Relaxed structures from a DFT study of interstitial H near the interface of amorphous Al2O3 on amorphous InGaZn4O7

They can include metastable forms and reference structures, such as a clean host or a free molecule. Learned potentials proposed many of the starting structures, and made any amorphous part.

A periodic cell (Al52Ga11HIn11O155Zn44, net moment 1 μB), relaxed in r2SCAN:
274
Lattice="11 0 0 0 11 0 0 0 25.5228" pbc="T T T"
Al 3.632 1.362 0.052
Zn 3.574 4.402 0.07
O 5.526 3.905 0.165
O 8.575 7.766 0.158
Zn 0.572 1.353 0.259
Al 10.688 4.59 0.353
Zn 2.223 6.999 0.413
Zn 5.089 8.63 0.39
Ga 6.64 0.502 0.519
Zn 10.514 7.916 0.494
O 7.008 9.733 0.57
In 7.562 5.808 0.693
O 3.206 8.863 0.782
Zn 8.62 2.294 1.44
O 2.994 5.614 1.441
O 6.006 7.205 1.419
O 3.964 1.875 1.701
O 10.423 1.552 1.84
O 6.874 1.364 2.116
O 7.759 3.97 2.065
O 10.866 4.476 2.135
O 0.886 7.609 2.085
In 7.755 8.451 2.131
In 5.704 3.2 2.302
Zn 4.47 6.518 2.404
O 8.667 6.576 2.528
Zn 1.367 5.689 2.611
Zn 2.382 8.91 2.66
Zn 10.744 10.896 2.831
O 9.56 9.349 2.963
O 1.693 10.692 3.004
Ga 3.064 0.962 3.07
Zn 0.342 2.781 3.182
O 4.878 4.88 3.343
In 8.951 4.817 3.644
Zn 10.529 7.698 3.561
O 3.811 7.917 3.629
O 6.972 9.586 3.662
O 2.174 2.443 3.806
O 4.43 10.981 3.811
Zn 6.344 0.62 3.856
O 5.497 2.499 4.408
O 1.959 5.474 4.47
Zn 5.268 8.982 4.457
Ga 8.672 10.014 4.623
O 10.204 3.361 4.713
In 3.43 3.851 4.712
O 10.308 0.161 4.806
Zn 5.754 5.776 4.847
O 0.967 8.396 4.851
O 9.967 6.329 5.023
Zn 2.635 7.296 5.099
O 7.579 5.032 5.281
Zn 1.041 10.337 5.286
O 7.692 0.442 5.361
O 6.381 7.412 5.577
Zn 4.357 0.601 5.678
In 0.381 4.825 5.777
O 8.949 8.66 5.845
Zn 9.464 1.602 5.899
Ga 8.158 6.874 5.922
O 4.684 4.68 6.115
O 2.506 0.291 6.168
In 6.487 3.266 6.185
O 5.054 9.788 6.227
In 10.799 7.97 6.615
O 1.892 3.599 6.674
O 3.313 7.727 6.848
Zn 6.67 10.807 6.916
Zn 1.559 1.678 7.009
O 5.453 1.48 7.068
O 8.239 2.486 7.139
Zn 5.403 8.158 7.247
O 0.849 9.546 7.423
Zn 2.942 9.634 7.36
O 0.616 6.188 7.452
O 10.754 1.498 7.593
O 8.755 6.87 7.748
Zn 4.718 5.131 7.995
O 6.283 4.043 8.233
Zn 2.392 6.814 8.242
O 6.788 9.618 8.431
Zn 9.736 2.887 8.519
Ga 2.018 3.849 8.537
Zn 4.262 1.197 8.571
O 5.629 6.772 8.557
Zn 0.099 10.853 8.628
Zn 7.016 2.328 8.765
Zn 7.337 5.631 8.846
O 2.615 2.143 8.945
Zn 10.285 5.73 8.94
O 3.897 10.312 8.942
In 8.383 8.505 9.142
O 3.159 5.133 9.163
O 0.443 4.012 9.441
O 8.834 4.481 9.352
O 9.571 10.131 9.699
O 5.711 1.396 9.943
O 2.409 7.731 9.885
O 8.596 2.038 10.049
Zn 5.733 10.236 10.069
O 10.469 7.14 10.269
O 1.197 10.975 10.265
O 7.56 7.091 10.444
Zn 5.556 7.306 10.405
In 2.88 9.623 10.689
Ga 8.605 0.375 10.806
In 2.156 1.711 11
Ga 8.453 3.676 11.08
Ga 1.112 7.262 11.064
Zn 3.496 5.131 11.203
O 6.63 3.908 11.343
O 4.799 8.864 11.278
O 7.22 10.362 11.341
Ga 5.438 2.481 11.379
Zn 0.443 4.4 11.383
Zn 10.828 9.985 11.403
O 3.749 3.212 11.64
Zn 9.018 6.939 11.731
O 3.466 0.319 11.864
O 9.636 4.925 11.854
O 4.957 6.157 11.952
O 1.731 5.774 12.072
O 1.212 8.806 12.067
O 9.803 0.407 12.199
O 0.75 2.671 12.222
Zn 6.495 5.317 12.738
O 9.416 8.609 12.707
O 8.452 2.612 12.83
Zn 4.759 7.85 12.989
Zn 7.784 9.59 13.002
O 5.641 1.616 13.122
Ga 10.182 1.975 13.144
Al 4.138 0.533 13.446
O 8.014 6.2 13.621
Zn 0.053 8.548 13.698
Zn 9.682 5.246 13.791
Zn 4.271 3.294 13.936
O 3.032 7.523 13.896
Ga 7.102 2.448 14.049
Al 2.013 6.068 14.018
Zn 1.581 2.638 14.176
O 6.36 8.307 14.156
O 6.163 4.084 14.303
O 2.681 4.413 14.259
O 0.23 6.617 14.254
O 3.225 1.65 14.364
O 10.4 3.644 14.449
O 4.266 9.983 14.373
O 0.19 1.221 14.451
O 7.242 10.643 14.584
O 1.266 9.598 14.873
Al 7.61 7.283 14.964
Al 2.895 8.909 14.955
Al 5.849 9.753 15.261
Al 0.379 10.962 15.572
O 7.811 1.912 15.69
Al 8.177 0.209 15.926
O 9.11 7.709 15.862
O 9.714 10.361 15.945
Al 5.876 4.778 16.017
O 4.346 5.703 15.994
O 1.845 6.024 16.033
O 4.576 3.263 16.131
Al 2.953 4.429 16.141
Al 0.172 6.654 16.081
Al 10.668 3.658 16.155
O 1.436 3.238 16.276
O 6.837 6.383 16.258
O 5.38 0.172 16.573
O 10.108 5.328 16.642
O 3.224 8.414 16.609
O 6.563 8.992 16.738
Al 4.802 1.79 17.047
O 7.383 4.145 16.955
Al 9.738 8.909 16.954
O 0.856 0.524 17.097
O 0.339 8.159 17.094
Al 7.865 2.49 17.448
O 9.773 2.729 17.36
Al 3.493 6.501 17.377
Al 1.608 1.98 17.536
Al 8.492 5.401 17.515
O 7.838 0.267 17.734
Al 6.431 7.507 17.801
Al 1.935 8.644 17.83
O 3.278 1.518 17.919
O 3.09 4.713 17.934
Al 6.143 10.327 18.01
O 6.132 2.344 18.173
O 5.013 6.615 18.421
O 7.773 6.629 18.587
O 2.417 7.187 18.63
O 9.424 9.405 18.644
O 2.236 10.035 18.834
O 1.091 2.957 18.916
Al 10.255 3.183 19.131
O 9.142 4.593 19.091
O 5.991 8.873 19.07
Al 8.994 0.102 19.249
Al 3.342 0.347 19.253
O 8.722 2.002 19.346
O 5.104 0.175 19.354
Al 2.506 4.207 19.492
Al 5.672 3.123 19.67
O 6.424 4.698 20.007
Al 9.997 8.48 20.038
O 3.911 3.087 20.103
O 1.113 5.298 20.066
Al 5.176 5.954 20.051
O 0.723 8.427 20.129
O 10.659 0.286 20.197
H 8.288 2.164 20.196
Al 8.165 5.648 20.154
Al 2.021 6.967 20.334
Al 1.179 10.152 20.403
O 9.374 6.965 20.467
O 7.748 10.855 20.521
O 3.561 5.576 20.621
Al 5.038 8.651 20.557
O 2.424 0.439 20.775
Al 6.093 0.368 20.921
O 10.549 3.049 20.954
O 3.305 8.342 20.973
O 5.952 2.121 21.103
O 5.86 7.164 21.164
Al 0.573 4.401 21.459
O 9.486 9.199 21.585
Al 10.78 1.43 21.676
O 5.302 9.971 21.665
Al 4.285 2.65 21.845
O 2.183 3.786 22.048
O 8.34 5.562 22.018
O 1.83 6.645 22.137
Al 9.031 7.311 22.183
Al 8.398 10.485 22.204
O 0.897 10.133 22.33
O 9.225 1.149 22.467
Al 3.286 5.34 22.517
Al 2.355 0.336 22.577
O 3.992 1.142 22.714
O 4.728 4.099 22.799
Al 2.981 8.07 22.755
O 6.832 0.35 22.933
O 1.089 1.642 22.927
O 10.759 4.856 22.967
O 7.633 7.964 22.99
O 4.22 6.831 23.142
Al 5.984 7.223 23.077
O 10.444 7.528 23.251
O 7.554 3.382 23.384
Al 8.931 4.615 23.357
Al 10.62 9.332 23.397
Al 5.061 10.55 23.394
O 3.237 9.86 23.465
Al 7.91 1.665 23.553
Al 0.818 6.381 23.675
Al 1.671 3.277 23.791
O 8.96 9.971 23.867
Al 6.042 4.228 24.006
O 2.281 5.101 24.092
O 5.746 8.874 24.089
O 6.558 5.888 24.19
O 1.947 7.875 24.228
Al 7.71 8.895 24.561
O 3.071 2.748 24.73
Al 2.121 9.584 25.024
O 5.053 0.424 25.062
O 0.42 3.175 25.11
O 9.073 4.735 25.131
O 0.299 9.547 25.088
O 8.018 1.465 25.269
O 0.332 6.165 25.425
O 2.181 0.346 25.466

A periodic cell (Al52Ga11HIn11O155Zn44, net moment 1 μB), relaxed in r2SCAN:
274
Lattice="11 0 0 0 11 0 0 0 25.5228" pbc="T T T"
Al 3.61 1.344 0.044
Zn 3.473 4.371 0.114
O 8.55 7.737 0.146
O 5.464 3.895 0.196
Zn 0.552 1.321 0.264
Al 10.655 4.542 0.34
Zn 2.183 7.006 0.444
Zn 5.062 8.607 0.375
Zn 10.491 7.889 0.485
Ga 6.606 0.501 0.554
O 7.031 9.746 0.566
In 7.561 5.799 0.687
O 3.189 8.854 0.788
O 5.984 7.194 1.407
Zn 8.603 2.284 1.517
O 2.952 5.608 1.458
O 3.943 1.861 1.695
O 10.398 1.532 1.843
O 6.855 1.36 2.147
O 7.724 3.977 2.057
O 10.822 4.448 2.121
O 0.859 7.591 2.076
In 7.731 8.442 2.127
In 5.67 3.194 2.329
Zn 4.449 6.511 2.405
O 8.651 6.563 2.511
Zn 1.315 5.668 2.618
Zn 2.361 8.907 2.666
Zn 10.734 10.873 2.837
O 9.534 9.339 2.957
O 1.675 10.69 2.96
Ga 3.039 0.954 3.068
Zn 0.315 2.762 3.19
O 4.842 4.878 3.352
Zn 10.506 7.696 3.565
O 3.787 7.908 3.627
In 8.919 4.814 3.65
O 6.945 9.579 3.655
O 2.151 2.44 3.796
O 4.402 10.975 3.813
Zn 6.312 0.612 3.88
O 5.47 2.497 4.415
O 1.923 5.469 4.468
Zn 5.244 8.971 4.46
Ga 8.643 10.01 4.614
O 10.173 3.353 4.71
In 3.391 3.846 4.731
O 10.281 0.155 4.801
O 0.937 8.39 4.849
Zn 5.719 5.771 4.858
O 9.94 6.317 5.015
Zn 2.604 7.292 5.096
O 7.549 5.029 5.284
Zn 0.984 10.323 5.34
O 7.67 0.435 5.364
O 6.353 7.409 5.573
Zn 4.327 0.592 5.682
In 0.35 4.815 5.778
O 8.927 8.65 5.823
Zn 9.442 1.594 5.905
Ga 8.127 6.874 5.921
O 4.658 4.672 6.123
O 2.477 0.28 6.164
In 6.463 3.259 6.196
O 5.039 9.787 6.224
In 10.763 7.952 6.621
O 1.874 3.595 6.658
O 3.292 7.731 6.837
Zn 6.649 10.809 6.925
Zn 1.554 1.671 7.029
O 5.43 1.476 7.058
O 8.22 2.481 7.145
Zn 5.39 8.166 7.255
O 0.599 6.179 7.442
O 0.81 9.546 7.405
Zn 2.924 9.631 7.36
O 10.737 1.497 7.583
O 8.751 6.883 7.738
Zn 4.703 5.129 8.003
O 6.268 4.043 8.235
Zn 2.376 6.809 8.23
O 6.771 9.607 8.428
Zn 9.731 2.886 8.526
Ga 2.006 3.854 8.523
O 5.618 6.768 8.549
Zn 4.262 1.201 8.578
Zn 0.08 10.855 8.625
Zn 7.02 2.342 8.782
O 2.599 2.142 8.91
Zn 7.323 5.631 8.853
Zn 10.269 5.729 8.943
O 3.883 10.316 8.929
O 3.139 5.139 9.155
In 8.374 8.508 9.152
O 8.818 4.481 9.344
O 0.426 4.015 9.418
O 9.55 10.146 9.687
O 5.716 1.398 9.939
O 2.377 7.745 9.858
O 8.594 2.048 10.066
Zn 5.719 10.235 10.07
O 10.446 7.161 10.247
O 1.188 10.981 10.249
O 7.546 7.085 10.434
Zn 5.543 7.294 10.401
In 2.867 9.623 10.68
Ga 8.589 0.378 10.811
In 2.164 1.712 10.978
Ga 1.091 7.275 11.049
Ga 8.451 3.688 11.092
Zn 3.486 5.124 11.212
O 6.631 3.912 11.345
O 4.784 8.856 11.255
O 7.206 10.361 11.339
Ga 5.441 2.484 11.381
Zn 0.433 4.409 11.368
Zn 10.813 9.998 11.395
O 3.743 3.205 11.576
Zn 9.001 6.955 11.73
O 3.49 0.325 11.824
O 9.63 4.949 11.836
O 4.954 6.149 11.947
O 1.717 5.785 12.049
O 1.205 8.82 12.046
O 9.793 0.421 12.192
O 0.745 2.673 12.166
O 9.408 8.643 12.664
Zn 6.494 5.318 12.751
O 8.472 2.649 12.874
Zn 4.747 7.85 12.975
Zn 7.757 9.587 13.011
O 5.654 1.624 13.122
Ga 10.198 1.988 13.122
Al 4.135 0.545 13.418
O 8.017 6.231 13.61
Zn 0.029 8.59 13.683
Zn 9.686 5.288 13.78
O 3.023 7.54 13.873
Zn 4.306 3.288 13.972
Al 2.013 6.084 13.997
Ga 7.121 2.434 14.093
Zn 1.586 2.693 14.135
O 6.344 8.314 14.114
O 2.727 4.444 14.223
O 0.237 6.674 14.232
O 3.213 1.676 14.304
O 6.189 4.081 14.311
O 4.238 9.993 14.333
O 0.213 1.258 14.422
O 10.537 3.733 14.382
O 7.218 10.63 14.601
O 1.249 9.626 14.841
Al 2.871 8.928 14.931
Al 7.591 7.314 14.958
Al 5.796 9.755 15.245
Al 0.38 0.003 15.551
O 7.8 1.893 15.748
O 9.053 7.827 15.844
Al 8.139 0.188 15.958
Al 5.899 4.77 16.027
O 4.372 5.713 15.99
O 1.85 6.027 15.999
O 9.724 10.428 15.953
O 4.591 3.261 16.128
Al 10.755 3.771 16.098
Al 2.984 4.439 16.117
Al 0.204 6.708 16.054
O 6.878 6.36 16.246
O 1.496 3.267 16.253
O 5.321 0.164 16.554
O 10.102 5.419 16.574
O 3.202 8.424 16.583
O 6.368 8.908 16.704
O 7.385 4.143 16.968
Al 9.744 8.969 16.957
O 0.911 0.526 17.067
Al 4.826 1.794 17.067
O 0.341 8.192 17.074
O 9.857 2.843 17.23
Al 3.505 6.506 17.372
Al 1.613 2.001 17.512
Al 7.957 2.529 17.509
Al 8.501 5.412 17.474
O 7.739 0.033 17.713
Al 6.415 7.476 17.794
Al 1.938 8.661 17.818
O 3.283 1.543 17.925
O 3.091 4.731 17.909
Al 6.078 10.268 17.974
O 6.152 2.331 18.186
O 5.022 6.569 18.425
O 7.772 6.619 18.576
O 2.43 7.203 18.62
O 9.472 9.429 18.659
O 2.23 10.036 18.843
O 1.093 2.943 18.917
O 9.162 4.584 19.046
O 8.773 1.914 19.099
Al 10.186 3.084 19.074
O 5.973 8.844 19.079
Al 8.932 0.146 19.219
Al 3.324 0.361 19.247
O 5.087 0.166 19.348
Al 2.511 4.183 19.442
Al 5.72 3.098 19.688
Al 10.009 8.485 20.035
O 3.933 3.087 20.077
O 6.45 4.684 20.054
O 1.154 5.29 20.059
Al 8.193 5.625 20.107
Al 5.195 5.94 20.063
O 0.733 8.406 20.148
O 10.667 0.247 20.253
Al 2.037 6.965 20.327
Al 1.18 10.141 20.414
O 9.362 6.967 20.458
O 7.744 10.82 20.544
O 3.581 5.572 20.632
Al 5.038 8.652 20.567
O 2.431 0.429 20.789
Al 6.096 0.369 20.879
O 10.519 3.034 20.93
O 3.313 8.334 20.985
O 5.94 2.128 21.169
O 5.858 7.162 21.183
Al 0.604 4.335 21.396
Al 10.749 1.426 21.648
O 9.508 9.163 21.616
O 5.299 9.989 21.664
Al 4.166 2.655 21.833
O 2.228 3.722 22.029
O 8.361 5.517 22.001
O 1.843 6.635 22.138
Al 9.03 7.309 22.166
Al 8.404 10.453 22.186
H 7.105 3.191 22.276
O 0.937 10.066 22.363
O 9.237 1.122 22.512
Al 3.28 5.345 22.503
Al 2.34 0.312 22.587
O 3.96 1.146 22.743
O 4.709 4.089 22.793
Al 2.977 8.062 22.76
O 1.061 1.623 22.91
O 10.825 4.803 22.933
O 6.839 0.298 22.986
O 7.635 7.932 22.996
Al 5.978 7.216 23.074
O 7.452 3.285 23.204
O 4.218 6.818 23.165
Al 9.05 4.632 23.3
O 10.435 7.477 23.255
Al 10.619 9.295 23.388
Al 5.058 10.547 23.392
O 3.254 9.833 23.484
Al 7.947 1.525 23.615
Al 0.837 6.356 23.671
Al 1.645 3.247 23.774
O 8.957 9.959 23.873
Al 5.903 4.262 24.07
O 2.264 5.071 24.073
O 5.754 8.856 24.096
O 6.556 5.856 24.185
O 1.941 7.844 24.24
Al 7.697 8.887 24.556
O 3.043 2.736 24.736
Al 2.107 9.564 25.019
O 5.04 0.409 25.075
O 0.4 3.138 25.101
O 9.031 4.622 25.06
O 0.285 9.511 25.091
O 7.948 1.56 25.314
O 2.16 0.33 25.44
O 0.288 6.118 25.409

A periodic cell (Al52Ga11HIn11O155Zn44, charge -1), relaxed in r2SCAN:
274
Lattice="11 0 0 0 11 0 0 0 25.5228" pbc="T T T"
Al 3.618 1.357 0.036
O 5.507 3.892 0.149
Zn 3.558 4.392 0.073
O 8.562 7.758 0.149
Zn 0.559 1.347 0.265
Al 10.671 4.58 0.347
Zn 2.195 7.002 0.43
Zn 5.073 8.621 0.394
Ga 6.621 0.492 0.517
Zn 10.494 7.904 0.515
O 6.995 9.723 0.566
In 7.541 5.79 0.697
O 3.19 8.865 0.777
Zn 8.602 2.281 1.447
O 2.979 5.607 1.435
O 5.986 7.196 1.409
O 3.948 1.864 1.684
O 10.403 1.534 1.827
O 6.856 1.353 2.111
O 7.731 3.955 2.054
O 10.855 4.462 2.124
O 0.878 7.597 2.077
In 7.741 8.435 2.135
In 5.68 3.186 2.31
Zn 4.457 6.503 2.409
O 8.639 6.551 2.506
Zn 1.355 5.664 2.621
Zn 2.373 8.903 2.671
Zn 10.734 10.885 2.833
O 9.552 9.329 2.966
O 1.684 10.688 2.969
Ga 3.054 0.955 3.065
Zn 0.325 2.767 3.181
O 4.861 4.866 3.348
In 8.931 4.801 3.638
Zn 10.536 7.69 3.569
O 3.803 7.907 3.627
O 6.968 9.577 3.666
O 2.16 2.434 3.794
O 4.425 10.965 3.79
Zn 6.347 0.603 3.852
O 5.473 2.474 4.421
O 1.938 5.471 4.479
Zn 5.249 8.988 4.455
Ga 8.672 10.003 4.633
O 10.178 3.341 4.702
In 3.404 3.845 4.735
O 10.306 0.149 4.804
Zn 5.743 5.778 4.845
O 0.976 8.404 4.843
O 9.946 6.339 5.009
Zn 2.63 7.28 5.104
O 7.566 5.026 5.276
Zn 1.044 10.345 5.297
O 7.691 0.438 5.359
O 6.38 7.416 5.571
Zn 4.372 0.642 5.651
In 0.351 4.814 5.791
Zn 9.459 1.613 5.881
Ga 8.159 6.87 5.916
O 8.943 8.67 5.883
O 2.522 0.311 6.148
O 4.686 4.682 6.118
In 6.484 3.271 6.186
O 5.035 9.801 6.228
In 10.813 7.985 6.613
O 1.907 3.599 6.672
O 3.322 7.725 6.847
Zn 6.664 10.807 6.914
Zn 1.552 1.684 6.99
O 5.463 1.481 7.08
O 8.235 2.485 7.14
Zn 5.405 8.15 7.235
Zn 2.982 9.651 7.327
O 0.876 9.564 7.414
O 0.616 6.205 7.458
O 10.753 1.497 7.588
O 8.727 6.837 7.749
Zn 4.712 5.131 7.996
O 6.275 4.038 8.247
Zn 2.391 6.823 8.243
O 6.782 9.618 8.431
Zn 9.729 2.894 8.503
Ga 2.016 3.851 8.534
Zn 4.255 1.202 8.564
O 5.62 6.773 8.561
Zn 0.097 10.853 8.617
Zn 7.008 2.313 8.755
Zn 7.33 5.627 8.836
Zn 10.28 5.728 8.924
O 3.901 10.316 8.945
O 2.619 2.151 8.964
In 8.385 8.495 9.109
O 3.156 5.133 9.174
O 0.443 4.009 9.446
O 8.83 4.482 9.361
O 9.569 10.124 9.702
O 5.702 1.395 9.947
O 2.417 7.725 9.899
O 8.595 2.034 10.049
Zn 5.732 10.237 10.063
O 10.468 7.13 10.273
O 1.191 10.973 10.263
O 7.555 7.104 10.446
Zn 5.555 7.314 10.404
In 2.877 9.627 10.68
Ga 8.602 0.37 10.801
In 2.144 1.714 10.999
Ga 8.45 3.674 11.074
Ga 1.11 7.257 11.064
Zn 3.493 5.135 11.19
O 4.794 8.87 11.286
Ga 5.439 2.476 11.38
O 6.629 3.901 11.356
Zn 0.436 4.401 11.377
Zn 10.826 9.982 11.388
O 7.204 10.383 11.353
O 3.758 3.22 11.681
Zn 9.015 6.937 11.718
O 3.443 0.32 11.877
O 9.63 4.922 11.861
O 4.951 6.157 11.955
O 1.726 5.772 12.084
O 1.199 8.802 12.071
O 9.797 0.395 12.203
O 0.742 2.67 12.233
Zn 6.49 5.316 12.735
O 9.396 8.592 12.729
O 8.446 2.606 12.837
Zn 4.745 7.848 12.984
Zn 7.775 9.59 12.996
O 5.635 1.604 13.127
Ga 10.173 1.967 13.14
Al 4.126 0.536 13.452
O 8 6.188 13.635
Zn 0.042 8.545 13.694
Zn 9.673 5.245 13.791
Zn 4.249 3.305 13.888
O 3.022 7.521 13.903
Ga 7.089 2.446 14.047
Al 2.003 6.066 14.011
Zn 1.57 2.634 14.178
O 6.339 8.296 14.165
O 6.144 4.078 14.302
O 2.665 4.414 14.27
O 0.225 6.615 14.268
O 3.22 1.656 14.378
O 4.252 9.984 14.378
O 0.175 1.222 14.459
O 10.392 3.646 14.455
O 7.231 10.629 14.59
O 1.254 9.597 14.876
Al 7.594 7.278 14.965
Al 2.883 8.91 14.956
Al 5.835 9.745 15.261
Al 0.366 10.959 15.573
O 7.795 1.905 15.693
Al 8.164 0.203 15.926
O 9.086 7.707 15.873
O 9.703 10.36 15.948
Al 5.86 4.767 16.014
O 4.338 5.702 15.997
O 4.564 3.264 16.138
Al 2.949 4.418 16.143
O 1.844 6.024 16.052
Al 0.171 6.646 16.09
Al 10.657 3.657 16.157
O 1.423 3.235 16.282
O 6.832 6.373 16.266
O 5.365 0.168 16.575
O 10.096 5.328 16.648
O 3.21 8.416 16.611
O 6.537 8.984 16.742
Al 4.787 1.786 17.042
O 7.369 4.138 16.952
Al 9.726 8.906 16.953
O 0.844 0.519 17.1
O 0.326 8.157 17.096
Al 7.852 2.487 17.447
O 9.761 2.723 17.359
Al 3.47 6.495 17.372
Al 1.595 1.976 17.538
Al 8.466 5.408 17.503
O 7.823 0.254 17.734
Al 6.412 7.503 17.803
Al 1.923 8.643 17.831
O 3.264 1.512 17.92
O 3.08 4.705 17.938
Al 6.126 10.322 18.011
O 6.12 2.334 18.172
O 4.992 6.615 18.42
O 7.753 6.627 18.593
O 2.4 7.183 18.628
O 9.412 9.399 18.642
O 2.222 10.032 18.835
O 1.075 2.951 18.919
Al 10.238 3.181 19.128
O 9.121 4.587 19.083
O 5.978 8.869 19.072
Al 8.979 0.094 19.247
Al 3.328 0.344 19.257
O 8.706 1.995 19.341
O 5.09 0.169 19.358
Al 2.493 4.202 19.497
Al 5.656 3.114 19.666
O 6.405 4.689 19.999
Al 5.159 5.946 20.047
Al 9.985 8.471 20.033
O 3.895 3.075 20.101
O 1.094 5.295 20.059
Al 8.15 5.642 20.149
O 0.71 8.424 20.127
O 10.644 0.282 20.194
H 8.27 2.155 20.191
Al 2.006 6.963 20.331
Al 1.163 10.148 20.407
O 9.369 6.952 20.461
O 7.733 10.85 20.516
O 3.543 5.567 20.615
Al 5.023 8.64 20.556
O 2.409 0.43 20.778
Al 6.08 0.36 20.929
O 10.528 3.048 20.949
O 3.291 8.332 20.968
O 5.939 2.114 21.099
O 5.846 7.154 21.159
Al 0.553 4.4 21.454
O 9.465 9.191 21.572
Al 10.763 1.428 21.672
O 5.288 9.959 21.663
Al 4.272 2.639 21.842
O 2.164 3.783 22.034
O 8.321 5.558 22.009
O 1.814 6.64 22.131
Al 9.017 7.307 22.176
Al 8.385 10.477 22.2
O 0.877 10.127 22.331
O 9.208 1.143 22.461
Al 3.269 5.332 22.513
Al 2.337 0.33 22.584
O 3.979 1.131 22.706
O 4.712 4.093 22.785
Al 2.967 8.06 22.753
O 6.817 0.343 22.92
O 1.073 1.641 22.912
O 10.738 4.856 22.956
O 7.618 7.961 22.983
O 4.207 6.821 23.132
Al 5.97 7.215 23.075
O 10.432 7.524 23.239
O 7.537 3.374 23.37
Al 8.91 4.613 23.352
Al 10.607 9.323 23.407
Al 5.045 10.532 23.392
Al 7.893 1.659 23.549
O 3.224 9.845 23.453
Al 0.804 6.376 23.674
Al 1.656 3.273 23.785
O 8.946 9.963 23.86
Al 6.024 4.22 23.999
O 2.263 5.092 24.08
O 5.73 8.862 24.086
O 6.548 5.877 24.175
O 1.935 7.864 24.225
Al 7.698 8.886 24.561
O 3.063 2.744 24.712
O 5.038 0.412 25.05
Al 2.105 9.574 25.021
O 0.407 3.168 25.097
O 9.057 4.725 25.121
O 0.286 9.532 25.09
O 7.995 1.457 25.261
O 2.165 0.346 25.415
O 0.313 6.157 25.416
